Relaxed structures: amorphous Zr64Al17Sr14La5 oxynitride with 38% N

A learned potential made each cell by melting and quenching, and DFT then relaxed it at 0 K.

A cell of the glass, with its volume free (Al7La2N23O37Sr6Zr26), relaxed in r2SCAN+rVV10:
101
Lattice="11.2196 0 0 0 11.2196 0 0 0 11.2196" pbc="T T T"
Zr 6.52 4.451 0.13
Sr 5.444 10.919 0.193
O 8.689 9.069 0.253
O 5.045 8.548 0.435
O 1.648 9.01 0.548
O 4.56 3.978 0.633
Zr 8.205 1.938 0.714
O 6.675 6.366 0.723
O 3.684 1.258 1.004
Sr 0.532 5.215 1.08
O 3.71 6.517 1.077
N 9.733 0.68 1.324
Zr 8.635 7.303 1.41
Al 5.391 7.287 1.64
O 10.651 7.381 1.613
O 6.656 1.153 1.87
N 7.479 3.689 1.891
O 2.098 3.639 2.081
Zr 3.708 4.847 2.444
O 6.904 8.178 2.407
O 10.538 3.538 2.797
La 1.23 8.461 2.818
Al 6.429 2.562 2.927
Zr 3.535 1.296 3.071
O 8.504 6.177 3.079
N 4.579 10.78 3.134
Sr 7.116 10.414 3.182
Zr 10.429 0.718 3.256
Al 0.959 3.035 3.288
N 5.054 6.361 3.316
N 1.3 1.18 3.367
O 10.719 9.958 3.384
N 4.735 3.107 3.547
N 2.123 6.095 3.605
Zr 8.719 4.23 3.716
Zr 6.849 7.015 4.194
N 7.497 2.55 4.5
O 8.879 0.084 4.604
N 2.774 8.795 4.699
O 1.568 3.603 4.843
Zr 3.659 6.916 4.882
O 8.101 8.519 4.969
Zr 4.292 10.161 5.01
O 10.689 1.932 5.093
Zr 0.602 5.875 5.137
O 3.274 0.723 5.189
N 11.164 7.828 5.238
Zr 9.94 9.456 5.242
N 7.328 5.339 5.296
Zr 5.897 3.832 5.449
N 9.965 4.839 5.369
O 5.497 8.313 5.415
Zr 1.321 1.112 5.718
Al 7.765 1.079 5.66
O 6.416 11.012 5.74
N 4.437 5.268 6.167
N 0.308 10.569 6.334
Zr 2.697 4.131 6.446
N 2.098 6.541 6.436
Zr 1.571 8.789 6.489
Zr 10.152 3.156 6.653
Zr 8.743 5.945 6.761
Zr 6.997 9.184 6.757
O 2.492 2.209 7.112
O 8.926 9.774 7.142
O 3.357 9.914 7.117
N 5.805 2.888 7.209
N 8.587 1.473 7.326
N 0.611 4.364 7.354
O 7.406 7.347 7.544
O 0.12 1.732 7.815
N 8.677 4.234 7.835
Zr 10.129 0.032 7.961
Sr 4.354 1.017 8.003
Zr 4.686 5.587 8.261
Zr 1.347 6.172 8.403
O 1.157 8.286 8.402
O 5.857 9.674 8.383
Zr 7.319 2.681 8.55
O 10.334 6.418 8.466
Al 4.136 9.199 8.516
N 2.914 4.599 8.578
Zr 1.393 3.033 8.873
N 4.074 7.409 8.962
O 6.273 5.213 9.431
Zr 9.604 4.766 9.661
N 10.559 10.614 9.832
O 2.784 2.026 9.916
Sr 6.768 7.74 9.871
O 3.497 10.005 9.949
O 5.603 2.174 10.11
O 0.102 3.881 10.237
La 10.895 8.22 10.303
N 8.205 3.424 10.431
O 1.487 6.593 10.455
O 7.81 0.444 10.574
O 9.152 6.261 10.93
Zr 3.175 7.936 10.87
Al 4.104 2.478 11.016
Sr 1.659 0.099 11.1
Al 9.236 10.742 11.105

A cell of the glass, with its volume free (Al7La2N23O37Sr6Zr26), relaxed in r2SCAN+rVV10:
101
Lattice="11.3175 0 0 0 11.3175 0 0 0 11.3175" pbc="T T T"
N 6.243 5.702 0.07
O 1.121 7.621 0.433
O 5.052 2.187 0.576
Zr 10.908 6.337 0.616
O 5.963 8.804 0.593
Zr 0.386 3.33 0.675
O 9.879 4.445 0.807
O 7.688 2.854 0.868
La 9.988 0.162 1.141
O 2.372 3.329 1.232
Zr 6.046 4.01 1.175
Al 1.752 10.701 1.151
O 3.038 9.505 1.321
Sr 7.603 7.262 1.745
N 3.592 6.671 1.834
Al 2.221 7.97 1.805
O 0.375 9.835 1.933
O 0.804 5.169 1.988
O 8.854 9.573 1.974
Zr 3.603 1.972 2.151
N 10.807 2.406 2.339
N 10.088 6.951 2.386
N 2.091 0.557 2.543
Zr 8.888 3.334 2.475
Zr 2.811 4.953 2.549
Sr 5.144 9.79 2.724
N 4.579 3.789 2.818
O 7.085 4.432 2.86
Zr 10.229 8.85 3.134
O 4.922 1.056 3.509
N 1.592 8.201 3.586
N 7.991 1.76 3.712
Zr 11.155 5.48 3.816
O 10.739 11.184 3.767
O 6.593 7.725 3.876
Zr 1.531 10.254 3.913
Zr 0.485 1.815 4.02
O 9.345 4.669 3.978
Zr 6.15 2.734 4.069
O 2.58 2.587 4.206
N 2.116 5.58 4.515
Sr 4.869 6.204 4.509
O 3.562 10.187 4.662
Zr 8.885 0.283 4.892
N 8.975 9.425 4.851
N 0.158 3.59 5.14
O 10.823 6.898 5.194
Al 7.414 8.485 5.232
O 1.595 0.47 5.425
Zr 3.729 0.957 5.407
O 6.13 4.324 5.45
Zr 1.675 7.463 5.517
O 10.381 1.326 5.738
O 0.585 9.392 5.748
O 6.077 9.478 5.832
O 5.504 1.981 5.862
Zr 2.119 3.893 5.859
La 8.181 5.3 5.916
Al 4.267 9.426 6.133
N 3.581 7.755 6.362
Zr 9.999 8.374 6.467
N 8.171 7.468 6.617
O 7.812 0.287 6.684
N 3.133 2.233 7.006
Zr 0.284 11.215 7.002
Zr 10.645 3.051 7.066
N 4.464 10.991 7.147
Zr 5.118 3.565 7.223
N 3.528 4.814 7.163
Al 6.355 10.667 7.166
N 0.922 4.214 7.727
O 0.251 7.372 7.691
O 10.101 9.944 7.769
N 9.471 4.57 7.869
O 6.04 5.47 7.869
Zr 4.295 6.561 8.072
N 10.544 1.35 8.337
Zr 3.301 0.832 8.545
N 1.548 11.117 8.524
Zr 11.031 5.693 8.676
N 7.076 9.931 8.735
Zr 8.683 11.308 8.84
O 4.803 2.729 9.112
Zr 2.517 4.032 9.089
Sr 7.547 7.139 9.074
N 4.917 8.004 9.452
Al 0.534 1.084 9.746
O 7.306 1.404 9.73
N 3.415 5.716 9.826
Sr 0.235 9.092 9.813
O 1.977 2.191 9.877
O 4.631 0.2 10.116
Sr 8.787 3.345 10.123
Zr 5.63 9.71 10.15
O 9.948 6.856 10.158
Al 5.635 1.671 10.288
O 0.611 4.826 10.386
O 9.533 10.536 10.406
O 10.709 1.994 10.894
O 0.861 11.204 11.089
Zr 4.567 6.816 11.205

A cell of the glass, with its volume free (Al7La2N23O38Sr5Zr27), relaxed in r2SCAN+rVV10:
102
Lattice="11.2751 0 0 0 11.2751 0 0 0 11.2751" pbc="T T T"
O 8.552 8.208 -0.001
N 7.084 5.638 0.161
O 0.925 11.076 0.155
Zr 8.937 10.161 0.439
Zr 5.624 1.176 0.458
Sr 0.748 2.301 0.481
N 7.655 0.441 0.62
O 4.89 10.494 0.611
O 3.356 1.316 0.676
Zr 7.023 7.446 1.141
N 2.68 9.205 1.105
O 10.351 5.3 1.2
Zr 6.082 4.217 1.566
Zr 8.876 1.701 1.795
N 4.938 7.668 1.808
O 0.076 8.403 1.85
O 8.157 3.784 1.869
N 10.088 11.14 1.934
Zr 0.833 10.127 2.187
N 5.823 2.202 2.327
Zr 3.482 2.656 2.342
O 1.855 3.742 2.251
Sr 1.405 6.154 2.299
Zr 4.304 9.54 2.396
Al 9.637 4.467 2.593
O 4.454 4.701 2.693
O 8.277 8.721 2.689
O 10.41 2.899 2.826
O 6.862 6.159 2.886
O 2.029 1.003 2.983
O 8.073 0.772 3.636
O 2.527 9.825 3.696
Zr 9.209 10.368 3.702
O 5.332 10.938 3.735
Al 6.318 1.178 3.777
Zr 4.995 6.413 3.78
O 9.337 5.428 4.011
O 4.68 8.433 4.176
O 2.655 6.666 4.321
O 11.147 10.256 4.284
O 3.662 2.331 4.377
Zr 8.193 7.314 4.375
La 0.733 2.634 4.546
Zr 3.155 0.351 4.672
O 7.976 9.494 5.157
Zr 2.877 8.466 5.287
N 6.207 1.903 5.434
N 6.401 7.157 5.415
O 0.398 5.076 5.521
O 4.403 5.157 5.528
Zr 5.978 9.377 5.507
O 10.004 2.137 5.711
Al 10.017 5.627 5.655
N 9.457 7.316 5.933
N 1.673 0.666 5.995
O 4.077 10.205 6.016
Al 0.524 10.379 5.975
Zr 4.704 3.127 6.123
Zr 2.301 5.483 6.229
Zr 7.925 2.667 6.312
N 2.378 3.521 6.607
N 1.408 8.862 6.566
O 9.16 4.572 6.845
O 3.709 7.328 6.846
Al 10.082 1.085 7.149
N 6.339 4.123 7.112
Zr 5.59 6.094 7.06
N 10.463 10.567 7.174
O 6.439 9.37 7.4
La 8.764 8.926 7.56
N 8.326 1.323 7.671
Zr 2.098 1.819 7.894
O 4.307 2.134 7.898
Sr 11.227 4.121 8.219
Al 8.285 5.038 8.317
N 1.767 6.006 8.281
Zr 2.064 8.094 8.305
Sr 4.931 10.935 8.315
N 0.087 1.6 8.419
O 7.294 6.522 8.404
O 2.409 0.106 9.068
N 4.797 5.572 9.13
Zr 0.063 10.869 9.173
Zr 5.724 3.205 9.254
N 7.768 3.629 9.425
O 0.505 8.802 9.352
O 9.676 5.502 9.491
O 1.956 3.276 9.645
Zr 2.895 5.022 9.716
O 3.439 9.029 9.651
N 6.188 1.276 9.752
Zr 8.298 1.397 9.784
Al 6.303 6.339 9.902
N 9.452 10.772 9.876
O 5.866 7.872 10.631
Sr 10.779 7.26 10.946
Zr 2.877 10.79 11.007
Zr 8.862 4.383 11.064
N 9.573 2.453 11.217
O 2.472 6.307 11.238
N 5.062 3.392 11.261
Zr 3.876 7.803 11.262

A cell of the glass, with its volume free (Al7La2N23O37Sr6Zr26), relaxed in r2SCAN+rVV10:
101
Lattice="11.3621 0 0 0 11.3621 0 0 0 11.3621" pbc="T T T"
O 9.184 5.267 0.221
O 4.603 9.771 0.34
N 0.814 2.354 0.441
Zr 6.184 11.004 0.643
O 7.318 2.907 0.73
N 2.513 7.742 0.71
O 9.69 8.224 0.928
Sr 5.073 6.823 1.029
Zr 0.214 0.686 1.515
Zr 2.638 9.732 1.455
Sr 2.897 3.468 1.593
O 0.505 9.945 1.725
Zr 9.867 6.355 1.809
O 5.419 4.489 1.976
N 0.4 5.762 2.04
Al 1.945 6.795 2.168
N 6.139 0.591 2.407
N 9.751 0.273 2.472
Zr 6.39 2.708 2.497
O 3.205 5.719 2.646
Zr 9.924 9.59 2.602
O 3.644 10.576 2.942
O 4.375 2.29 3.195
O 0.738 1.489 3.299
O 9.283 5.087 3.279
O 7.956 9.54 3.281
O 1.994 8.131 3.43
N 5.78 7.085 3.611
O 10.046 7.609 3.6
N 8.097 2.154 3.734
Zr 4.855 5.322 3.744
Al 4.391 0.618 3.769
Zr 7.427 0.042 3.928
Zr 0.093 4.639 3.919
O 1.858 3.647 4.198
Zr 10.093 1.349 4.263
O 6.277 3.974 4.478
O 10.894 9.831 4.497
Sr 4.34 8.884 4.588
La 7.696 7.64 4.747
Zr 0.439 7.945 4.69
Al 1.674 1.924 4.822
Zr 8.378 3.95 4.753
O 3.042 0.8 5.046
O 5.628 11.206 4.962
N 10.359 3.337 5.149
N 0.802 5.865 5.361
O 4.037 4.816 5.627
N 8.707 0.322 5.686
O 0.243 1.17 5.783
Al 2.298 4.596 5.868
O 8.246 5.733 5.953
O 6.376 8.935 6.224
Zr 5.498 3.466 6.443
N 2.061 2.861 6.654
O 3.701 7.967 6.744
N 7.663 3.204 6.767
N 0.568 8.356 6.75
La 10.674 10.536 6.779
Al 8.426 1.535 7.084
N 5.223 1.602 7.134
Zr 3.147 0.991 7.183
Zr 11.289 2.871 7.164
Zr 6.115 10.898 7.164
O 2.17 5.354 7.648
Zr 0.415 6.324 7.551
Zr 2.373 9.223 7.611
Zr 8.333 4.867 7.807
N 4.146 10.487 7.802
O 1.454 11.088 7.775
N 10.367 4.827 7.88
Zr 5.402 8.01 7.943
O 10.006 1.442 8.018
O 6.939 6.447 8.333
N 7.45 0.714 8.421
N 5.101 4.06 8.486
O 6.434 9.445 8.827
Zr 2.917 3.753 8.895
O 0.8 3.044 9.034
O 9.604 9.674 8.959
N 3.129 1.601 9.248
Zr 6.115 2.175 9.19
Al 5.698 5.577 9.414
O 7.717 3.659 9.527
O 0.607 6.87 9.526
O 2.449 8.98 9.517
N 4.591 7.026 9.58
Zr 8.948 11.316 9.763
Zr 3.786 10.978 10.037
Zr 1.119 1.334 10.146
Zr 2.635 6.836 10.21
Sr 8.03 8.058 10.189
N 5.442 0.836 10.592
N 2.687 4.802 10.587
O 10.733 0.23 10.724
Sr 0.021 4.552 10.709
Sr 0.179 9.14 10.658
O 6.591 5.655 10.941
Al 7.729 4.325 11.193
O 7.952 10.382 11.213
N 2.142 11.149 11.346

A cell of the glass, with its volume free (Al7La2N23O39Sr6Zr27), relaxed in r2SCAN+rVV10:
104
Lattice="11.2099 0 0 0 11.2099 0 0 0 11.2099" pbc="T T T"
O 9.118 0.913 0.03
O 4.414 0.888 0.32
Zr 9.101 10.057 0.376
O 5.41 3.589 0.476
Sr 3.903 8.054 0.483
Zr 1.5 3.637 0.582
O 5.764 6.36 0.793
Zr 7.75 6.938 0.857
O 0.217 2.074 1.051
Sr 9.235 3.239 1.099
Al 4.518 4.994 1.197
Zr 0.903 9.056 1.257
N 2.581 10.262 1.308
O 11.174 4.801 1.359
N 8.044 8.847 1.737
N 2.73 4.761 1.893
N 10.903 7.272 1.897
Zr 5.812 2.523 2.086
Zr 4.42 11.081 2.127
O 6.413 0.541 2.246
O 2.292 7.726 2.354
O 4.992 9.038 2.391
O 10.491 10.014 2.357
Zr 1.148 5.866 2.865
N 4.039 1.766 3.028
O 7.567 3.236 2.98
N 5.157 4.424 2.967
N 7.727 6.468 2.973
Zr 9.773 8.289 3.184
Sr 0.977 0.984 3.327
Zr 6.682 8.291 3.343
O 1.207 3.571 3.564
Al 6.86 4.867 3.557
Zr 3.368 3.607 3.738
Zr 3.459 8.353 3.96
O 3.461 10.437 4.014
Sr 7.968 0.813 4.065
O 5.189 7.487 4.415
O 2.46 6.356 4.457
O 7.914 9.118 4.686
O 11.116 5.477 4.798
O 10.105 2.386 4.896
Al 0.102 3.704 4.931
N 11.06 8.272 4.875
Al 4 0.684 4.954
O 2.603 1.751 5.173
O 6.953 4.927 5.323
N 5.775 1.029 5.472
O 3.991 4.188 5.642
Sr 8.994 6.002 5.915
Zr 1.309 6.994 6.037
O 3.055 8.222 6.01
O 0.311 0.309 6.086
O 8.914 11.088 6.17
O 1.083 3.433 6.366
Sr 4.887 6.382 6.42
Al 7.886 9.624 6.44
Zr 10.752 9.584 6.355
La 6.125 3.126 6.511
Al 2.715 4.008 6.792
N 3.616 11.068 6.773
Zr 9.937 1.655 6.897
Al 5.458 0.082 7.034
Zr 1.953 1.152 7.114
O 9.809 3.916 7.196
N 9.12 8.509 7.262
N 6.296 9.664 7.315
N 2.011 5.569 7.515
N 0.94 8.535 7.51
O 8.11 2.312 7.759
O 3.091 2.702 7.882
Zr 3.007 9.47 7.862
O 0.316 2.044 8.243
O 5.292 4.408 8.323
O 7.5 5.748 8.304
Zr 0.326 4.25 8.358
O 5.883 1.028 8.521
O 9.667 0.407 8.748
N 10.214 5.902 8.836
N 4.432 7.398 8.791
N 1.602 10.842 8.778
Zr 8.759 7.351 8.882
Zr 8.61 4.125 9
Zr 5.93 9.268 9.26
Zr 2.511 6.34 9.43
Zr 0.236 9.13 9.441
Zr 7.816 1.039 9.465
Zr 5.578 5.969 9.642
N 4.063 9.899 9.724
La 4.508 2.664 9.786
O 10.196 3.238 9.938
O 6.957 7.623 10.101
Zr 11.079 1.235 10.214
O 7.475 2.895 10.214
N 1.113 4.935 10.2
O 7.416 10.345 10.265
O 2.069 2.001 10.493
N 9.693 8.288 10.523
N 3.826 5.342 10.593
N 1.361 7.825 10.599
Zr 2.713 11.172 10.676
Zr 10.859 6.234 11.011
N 0.165 10.492 11.036
O 8.785 5.483 11.103

A cell of the glass, with its volume free (Al7La2N23O37Sr6Zr26), relaxed in r2SCAN+rVV10:
101
Lattice="11.1238 0 0 0 11.1238 0 0 0 11.1238" pbc="T T T"
N 8.36 1.982 0.065
O 6.462 4.033 0.05
O 5.605 7.7 0.27
La 10.581 1.439 0.526
O 8.913 5.526 0.569
Sr 4.373 9.847 0.624
O 4.366 1.441 0.674
Zr 10.93 6.122 0.688
N 0.223 4.011 0.92
Zr 6.455 1.745 0.971
Zr 7.312 6.838 1.116
N 1.453 9.875 1.326
O 6.572 10.859 1.288
O 3.214 7.695 1.516
O 4.558 5.538 1.575
N 8.361 8.462 1.637
Zr 10.288 9.278 1.82
Sr 3.925 3.339 2.235
O 1.789 2.073 2.279
Al 1.843 8.366 2.336
N 0.276 7.275 2.384
Al 0.469 3.258 2.559
O 9.102 10.796 2.632
O 10.223 2.099 2.813
O 3.785 10.625 2.792
N 6.451 2.459 2.85
O 7.242 5.873 2.867
Zr 1.968 0.174 2.956
Zr 7.243 9.712 3.042
Zr 4.104 6.591 3.232
N 5.652 8.275 3.34
Sr 8.555 3.989 3.475
N 0.33 10.065 3.572
N 2.663 5.132 3.844
O 0.064 4.323 3.967
Zr 1.02 6.306 4.15
N 2.503 8.027 4.065
Zr 10.029 0.458 4.284
Zr 4.339 9.561 4.459
O 5.96 10.881 4.532
Zr 7.001 6.939 4.593
Zr 6.245 1.875 4.743
O 0.688 1.616 4.764
N 8.076 8.796 4.784
O 4.192 2.436 5.047
N 5.073 5.916 5.04
O 8.937 6.092 5.123
O 8.37 1.146 5.214
N 2.656 10.689 5.236
Zr 1.111 9.326 5.298
Al 0.241 3.263 5.37
O 7.375 3.559 5.651
Zr 3.628 4.465 5.711
O 0.287 7.408 5.794
N 10.382 10.136 5.965
Zr 2.417 1.381 6.189
Zr 9.384 8.118 6.224
O 1.716 3.446 6.367
O 4.711 8.682 6.368
N 10.047 3.393 6.598
N 7.076 6.894 6.836
O 2.92 6.095 6.857
Sr 6.825 9.955 6.866
O 6.457 1.279 6.987
Zr 8.359 5.258 6.962
Zr 4.994 6.723 7.022
Zr 8.33 2.297 7.117
N 4.82 3.956 7.421
N 1.055 0.934 7.571
Al 5.162 2.165 7.721
O 3.718 1.17 7.808
O 9.739 6.519 7.903
Zr 10.603 10.589 7.883
N 9.037 9.163 8.137
Zr 0.204 2.645 8.178
O 1.009 9.246 8.204
Sr 3.487 9.836 8.161
La 1.164 6.58 8.354
O 9.658 1.327 8.481
N 7.832 3.873 8.5
O 0.521 4.479 9.104
N 4.957 6.391 9.186
Al 9.323 7.681 9.234
O 5.833 9.42 9.154
Zr 5.199 4.294 9.425
O 5.37 2.112 9.487
Al 6.087 7.768 9.68
O 7.778 7.383 10.042
O 2.747 8.112 9.972
Zr 3.36 1.71 10.089
O 1.251 2.254 10.131
O 2.658 10.911 10.141
N 3.399 3.962 10.422
N 10.806 7.667 10.387
Zr 1.198 9.329 10.442
Zr 8.284 3.881 10.51
Sr 7.919 10.225 10.464
Al 1.494 4.058 10.61
O 1.695 5.894 10.923
O 10.334 10.324 11.015
Zr 3.676 6.441 11.059
